Relaxed surfaces of Y16Zr21N40 (R-3m)

Miller indices refer to the conventional cell with roughly a = 6.6 Å, c = 80.4 Å. A slab's termination, or an adsorbate's site, needn't be the most stable one. Unless it was free, the lattice is the bulk crystal's, which may come from another functional.

A (11-29) slab (160 N, 64 Y and 84 Zr atoms), relaxed in PBEsol with the first 114 atoms held:
308
Lattice="11.4448 0 0 -1.9075 28.5534 0 0 0 27.6977" pbc="T T F"
N 0.858 21.434 11.64
Y 3.815 25.706 11.636
Zr 9.535 25.707 11.636
Y 4.782 11.631 11.685
Y 10.505 11.614 11.729
Zr 5.722 16.348 11.695
N 1.812 7.227 11.842
N 7.63 7.282 11.862
N 6.581 21.319 11.949
Zr 4.769 2.809 11.968
Zr 10.491 2.809 11.968
N 1.049 12.851 11.986
Y 9.537 17.085 11.968
N 0 26.888 12.073
N 5.817 26.943 12.094
Zr 1.907 17.822 12.241
Y 8.57 22.556 12.206
N 0.906 4.077 12.349
Y 3.815 8.464 12.3
Zr 9.54 8.464 12.3
N 6.771 12.737 12.296
Y 2.848 22.54 12.25
N 5.722 18.384 12.449
N 6.628 4.02 12.505
N -0.074 18.451 12.474
Zr 2.84 14.139 12.599
Y 1.907 28.248 12.577
Zr 7.63 28.256 12.58
N 0 9.659 12.742
Zr 8.562 14.114 12.669
N -0.914 23.93 12.667
N 5.801 9.691 12.754
N 4.808 23.882 12.795
Y 2.861 5.349 12.909
Y 8.583 5.35 12.908
Zr 7.587 19.47 12.851
N -0.991 15.168 12.952
N 11.349 0.995 13.058
N 5.722 1.06 13.082
N 4.732 15.124 13.071
Zr 7.63 11.01 13.242
Zr 0.955 25.133 13.187
Zr 6.677 25.134 13.183
N 10.539 6.682 13.314
Y 1.88 11.049 13.257
N 9.537 20.679 13.298
N 4.005 20.803 13.344
Y 1.907 2.235 13.517
Zr 7.63 2.235 13.517
N 4.816 6.625 13.468
N 8.536 26.398 13.566
N 9.347 12.221 13.69
N 3.815 12.345 13.736
N 2.814 26.341 13.72
Zr 0.952 7.891 13.847
Y 0.027 21.975 13.778
Zr 5.722 22.013 13.792
Zr 6.675 7.89 13.851
N 9.537 3.41 13.952
N 3.911 3.475 13.976
N 8.62 17.9 13.963
N 2.898 17.856 14.083
Y -0.954 27.674 14.125
Y 4.769 27.674 14.126
N 8.544 9.141 14.239
Zr 5.765 13.553 14.183
N 7.551 23.333 14.28
N 1.907 23.365 14.292
N 2.822 9.094 14.367
Zr -0.932 18.884 14.435
Zr 4.79 18.91 14.365
N 8.631 0.45 14.53
Y 0 4.776 14.458
Zr 5.722 4.768 14.455
N 1.981 14.572 14.561
N 7.63 14.64 14.586
N 2.909 0.393 14.685
N 6.581 20.287 14.738
Zr 3.812 24.56 14.735
Y 9.537 24.559 14.734
Y 4.782 10.467 14.828
Y 10.505 10.484 14.784
Zr 0 15.202 14.794
N 7.535 6.08 14.94
N 1.907 6.135 14.961
N 0.858 20.172 15.048
Zr 4.769 1.662 15.066
Zr 10.491 1.662 15.066
N 6.771 11.705 15.085
Y 3.815 15.938 15.066
N 5.722 25.741 15.172
N 0.095 25.796 15.192
Zr 7.63 16.675 15.339
Y 2.848 21.409 15.305
Y 8.57 21.393 15.349
N 6.628 2.93 15.448
Zr 3.817 7.317 15.398
Y 9.537 7.317 15.398
N 1.049 11.59 15.394
N 0 17.237 15.547
N 0.906 2.873 15.603
N 5.649 17.305 15.572
Zr 8.562 12.993 15.698
Zr 1.907 27.109 15.678
Y 7.629 27.101 15.675
N 5.722 8.512 15.84
Zr 2.84 12.967 15.767
N 4.808 22.783 15.766
N 0.079 8.544 15.852
Zr 1.865 18.324 15.949
N -0.914 22.736 15.893
Y 2.861 4.203 16.006
Y 8.583 4.203 16.007
N 4.732 14.021 16.05
Y 6.872 1.433 7.933
Y 1.194 1.464 7.944
Zr 1.192 10.154 7.881
N 9.816 5.652 7.99
N 4.134 5.774 7.978
N 9.585 19.129 7.997
N 3.169 20.251 8.045
Y 0.065 6.889 8.207
N 2.865 11.226 8.247
N 8.853 11.555 8.299
Zr 5.807 15.75 8.323
N 7.796 25.654 8.322
N 2.11 25.759 8.308
Zr 5.777 6.922 8.44
N 8.62 2.601 8.525
Y 10.543 12.767 8.499
N 1.667 16.984 8.541
Zr -0.848 20.912 8.489
Zr 5.022 21.084 8.451
Y 9.623 26.723 8.512
N 2.911 2.611 8.617
Y 4.7 12.65 8.58
N 7.45 16.834 8.635
N 6.462 22.558 8.664
Zr 3.797 26.818 8.685
N 1.909 8.512 8.784
Zr -0.258 17.739 8.774
Y 3.588 18.221 8.842
N 0.845 22.31 8.83
Zr 4.593 4.028 8.923
Zr 10.336 3.971 8.911
N 7.449 8.252 8.897
N 6.689 14.078 8.887
Y 9.363 9.613 8.966
Y 8.354 23.644 8.965
Y 2.733 23.777 8.961
N 5.674 28.156 8.976
N 0.11 28.254 9.024
Zr 7.853 18.799 9.168
N 0.971 13.945 9.302
N 6.523 5.293 9.365
Zr 3.784 9.671 9.396
N 5.747 19.451 9.354
Y 9.571 0.826 9.475
N 0.874 5.193 9.467
N 0.133 10.859 9.523
Zr 2.493 15.376 9.531
Zr 3.781 0.918 9.568
N 0.2 19.566 9.595
N 4.719 25.234 9.597
Y 2.843 6.523 9.692
Y 8.619 6.488 9.694
N 5.572 10.884 9.676
Zr 8.442 15.291 9.672
Zr 2.026 20.704 9.719
N 5.687 2.162 9.838
N -0.908 25.109 9.76
N 0.078 2.186 9.867
N 4.623 16.284 9.866
N 10.318 16.269 9.949
Zr 6.719 26.28 9.891
Y 7.607 12.162 9.981
Zr 0.972 26.296 9.963
Zr 1.889 12.254 10.117
N 9.721 21.87 10.076
N 4.819 7.803 10.151
N 3.915 21.836 10.222
N 10.581 7.746 10.27
Zr 1.826 3.437 10.374
Y 7.576 3.404 10.382
N 3.642 13.329 10.444
N 2.843 27.552 10.454
N 9.535 13.494 10.585
Zr -0.008 23.194 10.574
Y 5.72 23.194 10.637
N 8.582 27.466 10.572
Zr 6.695 9.03 10.696
N 3.797 4.557 10.81
N 9.617 4.598 10.843
Zr 0.897 8.991 10.783
N 2.954 19.001 10.856
Y 0.941 0.265 11.034
Y 6.698 0.296 11.043
N 8.665 18.958 11.029
N 2.839 10.283 11.144
Zr -0.034 14.646 11.117
N 1.834 24.438 11.053
N 7.65 24.493 11.126
N 8.551 10.209 11.191
N 2.939 1.599 11.428
Zr 0.012 5.94 11.377
Y 5.714 5.935 11.438
Zr 4.817 19.998 11.387
Zr -0.849 20.081 11.427
N 7.701 15.721 11.511
N 1.865 15.791 11.51
N 8.655 1.537 11.561
N 10.397 14 16.155
Zr 0.985 23.996 16.237
Zr 6.67 23.976 16.221
N 3.701 28.387 16.167
N 9.526 28.466 16.191
Zr 1.897 9.842 16.312
Y 7.565 9.889 16.313
N 4.793 5.545 16.449
N 3.774 19.549 16.428
N 9.717 19.728 16.411
Zr 1.934 1.088 16.616
Y 7.654 1.096 16.571
N 10.54 5.491 16.601
N 2.817 25.254 16.739
N 3.644 11.139 16.845
N 9.473 11.158 16.8
Y 5.756 20.826 16.824
N 8.567 25.231 16.845
Zr 6.653 6.753 16.895
Zr -0.013 20.874 16.864
Zr 0.97 6.741 17.008
N 3.777 2.292 17.135
N 9.605 2.349 17.121
N 2.97 16.712 17.069
N 8.722 16.726 17.135
Y -0.869 26.476 17.25
Y 4.806 26.455 17.243
Zr 0 12.334 17.312
N 1.841 22.193 17.41
N 7.626 22.236 17.409
N 8.509 7.942 17.523
N 2.771 8.045 17.457
N 1.728 13.465 17.473
Y 5.719 3.553 17.582
Zr -0.717 17.602 17.564
Zr 4.787 17.661 17.635
Zr 0.034 3.607 17.676
N 7.669 13.432 17.719
N 0.954 27.854 17.757
Zr 5.606 14.222 17.918
N 0.846 19.128 17.946
Zr 9.594 23.4 17.913
N 6.672 27.791 17.904
N 1.909 4.826 17.998
Y 10.479 9.29 17.997
Y 3.831 23.394 17.992
Zr 4.779 0.458 18.064
Zr 10.554 0.497 18.061
Y 4.748 9.398 18.084
N 7.582 4.923 18.173
N 1.021 10.575 18.208
Y 9.73 14.727 18.176
N 0.047 24.528 18.219
Zr 2.159 15.25 18.308
N 6.654 19.06 18.274
Y 8.673 20.299 18.345
N 5.91 24.593 18.253
Y 3.784 6.173 18.428
N 6.807 10.292 18.402
Y 2.861 20.224 18.439
N 0.212 16.016 18.478
N 6.001 16.188 18.467
N 6.666 1.587 18.645
N 0.934 1.706 18.565
Zr 9.799 6.111 18.555
Zr 8.602 11.741 18.725
Zr 2.944 11.94 18.684
Zr 7.713 17.341 18.729
Zr 7.841 25.894 18.711
N 0.01 7.373 18.753
N -0.869 21.525 18.885
Y 2.022 25.912 18.879
N 5.812 7.283 18.973
N 10.316 12.81 18.956
N 3.878 13.836 19.008
N 4.942 21.491 18.975
Y 2.877 3.129 19.135
N 9.448 27.366 19.082
N 3.851 27.453 19.138
Y 8.665 3.07 19.198
Zr 0.937 22.922 19.206
Zr 6.767 22.983 19.183
N 10.405 4.332 19.284
Zr 7.679 8.776 19.332
N 9.563 18.464 19.31
N 4.826 4.495 19.529
Y 1.785 8.956 19.461
N 4.091 18.713 19.461
Zr 5.509 28.499 19.533
N 8.408 24.108 19.557
N 9.237 9.924 19.7
N 3.476 10.241 19.675
N 2.532 23.978 19.713
Y -0.215 28.501 19.691
Zr 6.489 5.598 19.828
Y -0.119 19.622 19.896
Zr 5.595 19.824 19.893

A (11-29) slab (160 N, 64 Y and 84 Zr atoms), relaxed in PBEsol with the first 178 atoms held:
308
Lattice="11.4448 0 0 -1.9075 28.5534 0 0 0 30.8288" pbc="T T F"
N 5.627 11.316 11.857
N 0 11.381 11.881
N -0.991 25.445 11.87
Zr 2.862 6.902 11.982
Zr 8.585 6.901 11.986
Zr 1.907 21.332 12.041
N 5.722 2.447 12.097
N 0.19 2.571 12.143
N 4.816 17.004 12.113
Y 7.603 21.37 12.056
Zr 1.907 12.556 12.316
Y 7.63 12.556 12.316
N -0.906 16.947 12.267
N 4.721 8.166 12.365
N 10.444 8.109 12.519
N 3.624 22.542 12.489
N 9.537 22.666 12.535
Y 7.657 3.743 12.577
Zr 1.907 3.781 12.591
Zr 0.952 18.211 12.65
Zr 6.675 18.212 12.646
N 3.815 13.732 12.751
N 9.633 13.797 12.775
N 2.898 28.221 12.762
Y 0.954 9.442 12.925
Y 6.676 9.442 12.924
N 8.62 28.177 12.881
N 2.822 19.463 13.038
Zr 0.043 23.875 12.982
N 3.736 5.101 13.079
N 9.537 5.133 13.091
Zr 0.975 0.678 13.164
Zr 6.698 0.652 13.234
N 8.544 19.415 13.166
N 2.909 10.772 13.329
Zr 0 15.089 13.254
Y 5.723 15.097 13.257
N 7.703 24.894 13.36
N 1.907 24.961 13.385
N 2.766 2.055 13.537
Zr -0.003 6.328 13.533
Y 5.722 6.327 13.533
N 8.631 10.714 13.484
Y -0.94 20.789 13.627
Y 4.782 20.805 13.583
Zr 5.722 25.523 13.593
N 1.812 16.402 13.739
N 8.488 1.94 13.847
N 7.63 16.457 13.76
Zr 4.769 11.983 13.865
Zr 10.491 11.983 13.865
N 1.049 22.026 13.884
Y 9.537 26.26 13.865
N 1.907 7.509 13.971
N 7.725 7.564 13.991
Y 4.755 3.161 14.148
Y 10.477 3.177 14.104
Zr 1.907 26.997 14.138
N 0.906 13.252 14.247
Y 3.815 17.639 14.197
Zr 9.54 17.638 14.197
N 6.771 21.911 14.193
N 5.722 27.559 14.346
N 6.628 13.194 14.402
N -0.074 27.626 14.371
Y 3.814 8.869 14.474
Zr 9.537 8.877 14.477
Zr 2.84 23.314 14.497
N 0.993 4.551 14.565
N 0 18.833 14.639
Zr 8.562 23.288 14.566
Zr 9.494 0.092 14.748
N 6.715 4.504 14.692
N 5.801 18.866 14.651
Y 2.861 14.524 14.806
Y 8.583 14.524 14.805
N -0.991 24.342 14.849
N -0.096 10.17 14.955
N 5.722 10.234 14.979
N 4.732 24.298 14.968
Zr 2.862 5.754 15.085
Zr 8.585 5.755 15.081
Zr 7.63 20.185 15.14
N 0 1.3 15.195
N 5.913 1.424 15.241
N -0.906 15.857 15.211
Y 1.88 20.224 15.154
Y 1.907 11.41 15.414
Zr 7.63 11.41 15.414
N 4.816 15.8 15.366
N 10.444 7.019 15.463
N 4.721 6.962 15.617
N 9.347 21.395 15.588
N 3.815 21.519 15.633
Y 1.935 2.596 15.675
Zr 7.63 2.635 15.689
Zr 0.952 17.066 15.744
Zr 6.675 17.064 15.748
N 9.537 12.585 15.849
N 3.911 12.65 15.873
N 8.62 27.075 15.86
Y 0.954 8.295 16.023
Y 6.676 8.295 16.023
N 2.898 27.03 15.98
N 8.544 18.316 16.137
Zr 5.765 22.728 16.081
N 3.815 3.986 16.19
N 9.459 3.954 16.178
N 2.822 18.268 16.264
Zr -0.932 28.059 16.332
Zr 4.79 28.085 16.263
N 8.631 9.625 16.427
Zr 5.722 13.943 16.352
Y 0 13.951 16.355
N 1.981 23.747 16.458
N 7.63 23.814 16.483
N 8.488 0.908 16.636
Y 0 5.181 16.632
Zr 5.72 5.181 16.632
N 2.909 9.567 16.582
Y 4.782 19.642 16.725
Y -0.94 19.658 16.681
Zr 0 24.376 16.691
N 7.535 15.255 16.838
N 2.766 0.793 16.945
N 1.907 15.31 16.858
Zr 4.769 10.836 16.964
Zr 10.491 10.836 16.964
N 6.771 20.879 16.982
Y 3.815 25.113 16.964
N 2.002 6.418 17.09
N 7.63 6.363 17.069
Y 4.755 2.03 17.202
Y 10.477 2.014 17.246
Zr 7.63 25.85 17.236
N 6.628 12.105 17.345
Zr 3.817 16.491 17.295
Y 9.537 16.492 17.296
N 1.049 20.765 17.291
N 0 26.412 17.444
N 0.906 12.048 17.5
N 5.649 26.479 17.469
Zr 3.815 7.73 17.575
Y 9.537 7.722 17.572
Zr 8.562 22.167 17.595
N 6.715 3.404 17.663
N 0.079 17.719 17.75
N 5.722 17.687 17.738
Zr 2.84 22.141 17.665
N 0.993 3.357 17.791
Zr 1.865 27.498 17.846
Y 2.861 13.377 17.904
Y 8.583 13.377 17.904
N 4.732 23.195 17.947
N 5.627 9.023 18.054
N 0 9.088 18.078
N -0.991 23.151 18.067
Zr 2.862 4.608 18.179
Zr 8.585 4.607 18.183
Zr 1.907 19.038 18.238
N 5.722 0.153 18.294
N 0.19 0.277 18.34
N 4.816 14.71 18.31
Y 7.603 19.077 18.252
Zr 1.907 10.263 18.513
Y 7.63 10.263 18.513
N -0.906 14.653 18.464
N 4.721 5.873 18.562
N 10.444 5.816 18.716
N 3.624 20.248 18.686
N 9.537 20.373 18.732
Y 7.657 1.449 18.773
Zr 1.907 1.488 18.788
Zr 0.952 15.917 18.847
Zr 6.675 15.919 18.843
N 3.815 11.438 18.948
N 9.633 11.503 18.972
N 2.898 25.928 18.959
N 8.947 4.184 7.686
Y 10.657 5.46 7.926
N 1.278 6.755 8.489
N 6.958 6.918 8.662
Zr 9.657 2.564 8.766
N 0.01 3.639 9.073
Zr 2.955 7.933 9.053
Zr 8.662 7.983 9.08
Zr 7.601 4.881 9.167
N 6.009 3.635 9.269
Y 2.104 13.714 9.267
N 10.413 9.231 9.395
Y 1.981 4.873 9.488
N 4.751 9.228 9.53
N 10.6 0.856 9.587
Y 0.838 10.582 9.747
Y 6.637 10.611 9.849
N 3.987 14.828 9.802
N 9.561 6.277 9.897
N 4.928 0.682 9.97
N 3.803 6.36 10.026
Zr 6.541 1.845 10.199
Y 0.184 16.359 10.217
Zr 0.832 1.84 10.293
Zr 5.802 7.459 10.284
Zr 5.768 16.12 10.331
N 8.611 3.224 10.383
Y 0.072 7.501 10.364
N 2.88 11.948 10.379
N 8.716 11.96 10.424
N 7.883 26.317 10.403
N 1.892 26.013 10.498
Y -0.824 21.952 10.561
N 2.734 3.071 10.695
Zr 0.091 26.717 10.698
N 2.024 8.747 10.786
N 7.625 8.729 10.818
N 7.465 17.368 10.767
N 1.953 17.588 10.817
Y 3.832 27.291 10.8
Y 4.792 4.375 10.909
Zr 10.419 13.034 10.861
Zr 4.695 13.178 10.919
Zr 7.674 28.205 11.01
Y 10.476 4.439 11.095
Y 9.45 18.736 11.085
N 1.88 0.183 11.227
N 0.975 14.402 11.207
N 6.549 14.476 11.193
N 0.969 22.985 11.159
N 7.539 0.191 11.262
Y 9.539 10.029 11.348
Zr 3.809 10.063 11.288
Zr 3.855 18.733 11.294
Zr 8.51 24.781 11.413
N 1.041 5.637 11.542
N 6.736 5.726 11.464
Zr 3.801 1.198 11.574
N -0.024 20.107 11.565
Zr 2.855 24.41 11.6
Y 2.869 15.697 11.7
Y 8.574 15.679 11.705
N 5.631 19.848 11.698
N 4.603 25.444 11.909
N 8.748 25.928 18.92
N 9.646 2.971 19.127
Y 6.635 7.092 19.146
Y 0.946 7.192 19.246
Zr -0.95 26.964 19.228
N 3.824 2.699 19.25
N 2.78 17.174 19.285
Zr 0.015 21.622 19.254
N 8.529 17.094 19.365
Zr 4.843 26.591 19.417
Zr -0.008 4.1 19.525
N 2.972 8.407 19.517
Y 5.719 12.744 19.516
Zr 0.003 12.77 19.502
N 1.937 22.636 19.602
N 7.72 22.626 19.567
Y 5.805 4.048 19.738
N 8.56 8.398 19.704
Y 4.781 18.376 19.734
N 0.933 28.386 19.669
Zr 5.679 23.168 19.818
Zr 4.797 9.591 19.903
Y -0.973 18.449 19.918
N 1.846 5.228 19.988
N 7.727 5.332 20.018
N 1.807 14.044 20.038
N 7.604 14.131 20.019
Y 9.519 24.082 20.028
N 1.083 19.75 20.129
Zr 1.815 24.656 20.13
Y 4.639 0.856 20.265
N 0.948 10.999 20.316
N 0.014 25.359 20.33
Zr 10.575 9.648 20.358
N 6.651 19.589 20.445
N 5.472 25.055 20.425
Zr 9.452 6.614 20.508
N 6.659 10.791 20.541
Y 3.745 15.291 20.475
Zr 9.452 15.377 20.542
Zr 2.983 20.98 20.536
Y 3.748 6.635 20.61
Zr 8.719 20.973 20.631
N 0.016 16.473 20.803
N 5.7 16.53 20.933
N -1.113 22.136 20.859
N -0.378 7.751 20.965
N 5.615 8.042 21.049
Y 2.851 12.164 20.998
Y 8.762 12.191 21.097
N 4.661 21.961 21.24
N -0.883 13.66 21.289
Y 1.841 17.945 21.336
Zr 7.502 9.213 21.438
N 4.833 13.537 21.436
N 9.25 19.182 21.562
Zr 6.594 14.823 21.745
Zr 7.659 17.937 21.668
Zr 0.859 14.901 21.769
N 3.81 19.177 21.751
N 9.246 10.213 21.861
Zr 5.604 20.252 22.061
N 8.292 15.889 22.175
N 2.556 16.077 22.344
Y 4.604 17.355 22.904
N 6.317 18.637 23.144
